Relaxed structures from a DFT study of gaseous AlCl(OH)2; name: chlorodihydroxoaluminium

They can include metastable forms and fragments. An ion may have rearranged or come apart. Learned potentials proposed many of the starting structures.

The neutral form of AlCl(OH)2 (1 Al, 1 Cl, 2 H and 2 O atoms, singlet), relaxed in ωB97X-D3(BJ):
6
pbc="F F F"
Al -0.013 0.122 -0.299
Cl 0.506 1.312 -1.927
O 0.841 0.214 1.154
H 1.581 0.803 1.296
O -1.312 -0.937 -0.465
H -1.603 -1.515 0.24

The cation of AlCl(OH)2 (1 Al, 1 Cl, 2 H and 2 O atoms, charge +1, doublet), relaxed in ωB97X-D3(BJ):
6
pbc="F F F"
Al 0.211 0.176 -0.09
Cl -0.207 0.238 -2.159
O 1.108 1.024 0.95
H 1.464 1.141 1.828
O -0.81 -1.218 -0.226
H -1.766 -1.359 -0.303

The anion of AlCl(OH)2 (1 Al, 1 Cl, 2 H and 2 O atoms, charge -1, doublet), relaxed in ωB97X-D3(BJ):
6
pbc="F F F"
Al -0.588 -0.435 -0.172
Cl 0.538 -2.03 0.938
O -0.468 1.004 0.849
H -0.342 0.799 1.777
O 0.163 -0.068 -1.721
H 0.696 0.73 -1.671
